Relaxed structures: Sr2AlTaO6

In Sr2AlTaO6, one Sr atom in 8 was replaced by Ca, Rb or In. All runs used one cell of 40 atoms, in which the atoms and the lattice relaxed.

Ca substituting for Sr in Sr2AlTaO6 (Fm-3m), 1 in 8, relaxed in r2SCAN:
{"group": "P-43m", "cell": {"a": 7.772}, "sites": [["Al", "4e", 0.2495, 0.2495, 0.7505], ["Ca", "1a", 0, 0, 0], ["O", "12i", 0.0047, 0.2483, 0.7517], ["O", "12i", 0.2494, 0.2494, 0.5042], ["Sr", "1b", 0.5, 0.5, 0.5], ["Sr", "3c", 0, 0.5, 0.5], ["Sr", "3d", 0, 0, 0.5], ["Ta", "4e", 0.249, 0.249, 0.249]]}

Ca substituting for Sr in Sr2AlTaO6 (Fm-3m), 1 in 8, relaxed in PBEsol:
{"group": "P-43m", "cell": {"a": 7.756}, "sites": [["Al", "4e", 0.2496, 0.2496, 0.7504], ["Ca", "1a", 0, 0, 0], ["O", "12i", 0.0049, 0.2484, 0.7516], ["O", "12i", 0.2494, 0.2494, 0.5043], ["Sr", "1b", 0.5, 0.5, 0.5], ["Sr", "3c", 0, 0.5, 0.5], ["Sr", "3d", 0, 0, 0.5], ["Ta", "4e", 0.249, 0.249, 0.249]]}

Ca substituting for Sr in Sr2AlTaO6 (Fm-3m), 1 in 8, relaxed in r2SCAN+D3(BJ)-ATM:
{"group": "P-43m", "cell": {"a": 7.756}, "sites": [["Al", "4e", 0.2495, 0.2495, 0.7505], ["Ca", "1a", 0, 0, 0], ["O", "12i", 0.0049, 0.2483, 0.7517], ["O", "12i", 0.2494, 0.2494, 0.5044], ["Sr", "1b", 0.5, 0.5, 0.5], ["Sr", "3c", 0, 0.5, 0.5], ["Sr", "3d", 0, 0, 0.5], ["Ta", "4e", 0.249, 0.249, 0.249]]}

Ca substituting for Sr in Sr2AlTaO6 (Fm-3m), 1 in 8, relaxed in HSE06:
{"group": "P-43m", "cell": {"a": 7.765}, "sites": [["Al", "4e", 0.2495, 0.2495, 0.7505], ["Ca", "1a", 0, 0, 0], ["O", "12i", 0.0043, 0.2483, 0.7517], ["O", "12i", 0.2494, 0.2494, 0.5039], ["Sr", "1b", 0.5, 0.5, 0.5], ["Sr", "3c", 0, 0.5, 0.5], ["Sr", "3d", 0, 0, 0.5], ["Ta", "4e", 0.249, 0.249, 0.249]]}

Rb substituting for Sr in Sr2AlTaO6 (Fm-3m), 1 in 8, relaxed in r2SCAN:
{"group": "P-43m", "cell": {"a": 7.804}, "sites": [["Al", "4e", 0.2507, 0.2507, 0.7493], ["O", "12i", 0.0042, 0.256, 0.744], ["O", "12i", 0.2515, 0.2515, 0.5041], ["Rb", "1a", 0, 0, 0], ["Sr", "1b", 0.5, 0.5, 0.5], ["Sr", "3c", 0, 0.5, 0.5], ["Sr", "3d", 0, 0, 0.5], ["Ta", "4e", 0.2491, 0.2491, 0.2491]]}

Rb substituting for Sr in Sr2AlTaO6 (Fm-3m), 1 in 8, relaxed in PBEsol:
{"group": "P-43m", "cell": {"a": 7.785}, "sites": [["Al", "4e", 0.2506, 0.2506, 0.7494], ["O", "12i", 0.0043, 0.2561, 0.7439], ["O", "12i", 0.2515, 0.2515, 0.5042], ["Rb", "1a", 0, 0, 0], ["Sr", "1b", 0.5, 0.5, 0.5], ["Sr", "3c", 0, 0.5, 0.5], ["Sr", "3d", 0, 0, 0.5], ["Ta", "4e", 0.2492, 0.2492, 0.2492]]}

Rb substituting for Sr in Sr2AlTaO6 (Fm-3m), 1 in 8, relaxed in r2SCAN+D3(BJ)-ATM:
{"group": "P-43m", "cell": {"a": 7.788}, "sites": [["Al", "4e", 0.2506, 0.2506, 0.7494], ["O", "12i", 0.0044, 0.256, 0.744], ["O", "12i", 0.2515, 0.2515, 0.5042], ["Rb", "1a", 0, 0, 0], ["Sr", "1b", 0.5, 0.5, 0.5], ["Sr", "3c", 0, 0.5, 0.5], ["Sr", "3d", 0, 0, 0.5], ["Ta", "4e", 0.2491, 0.2491, 0.2491]]}

In substituting for Sr in Sr2AlTaO6 (Fm-3m), 1 in 8, spin-polarized, relaxed in r2SCAN:
{"group": "P-43m", "cell": {"a": 7.782}, "sites": [["Al", "4e", 0.25, 0.25, 0.75], ["In", "1a", 0, 0, 0], ["O", "12i", 0.0049, 0.2508, 0.7492], ["O", "12i", 0.25, 0.25, 0.504], ["Sr", "1b", 0.5, 0.5, 0.5], ["Sr", "3c", 0, 0.5, 0.5], ["Sr", "3d", 0, 0, 0.5], ["Ta", "4e", 0.2493, 0.2493, 0.2493]]}

In substituting for Sr in Sr2AlTaO6 (Fm-3m), 1 in 8, spin-polarized, relaxed in PBEsol:
{"group": "P-43m", "cell": {"a": 7.766}, "sites": [["Al", "4e", 0.2501, 0.2501, 0.7499], ["In", "1a", 0, 0, 0], ["O", "12i", 0.0051, 0.2512, 0.7488], ["O", "12i", 0.2501, 0.2501, 0.504], ["Sr", "1b", 0.5, 0.5, 0.5], ["Sr", "3c", 0, 0.5, 0.5], ["Sr", "3d", 0, 0, 0.5], ["Ta", "4e", 0.2494, 0.2494, 0.2494]]}

In substituting for Sr in Sr2AlTaO6 (Fm-3m), 1 in 8, spin-polarized, relaxed in r2SCAN+D3(BJ)-ATM:
{"group": "P-43m", "cell": {"a": 7.766}, "sites": [["Al", "4e", 0.25, 0.25, 0.75], ["In", "1a", 0, 0, 0], ["O", "12i", 0.0051, 0.2508, 0.7492], ["O", "12i", 0.25, 0.25, 0.5041], ["Sr", "1b", 0.5, 0.5, 0.5], ["Sr", "3c", 0, 0.5, 0.5], ["Sr", "3d", 0, 0, 0.5], ["Ta", "4e", 0.2493, 0.2493, 0.2493]]}

In substituting for Sr in Sr2AlTaO6 (Fm-3m), 1 in 8, spin-polarized, relaxed in HSE06:
{"group": "P-43m", "cell": {"a": 7.774}, "sites": [["Al", "4e", 0.25, 0.25, 0.75], ["In", "1a", 0, 0, 0], ["O", "12i", 0.0045, 0.2506, 0.7494], ["O", "12i", 0.2499, 0.2499, 0.5036], ["Sr", "1b", 0.5, 0.5, 0.5], ["Sr", "3c", 0, 0.5, 0.5], ["Sr", "3d", 0, 0, 0.5], ["Ta", "4e", 0.2493, 0.2493, 0.2493]]}
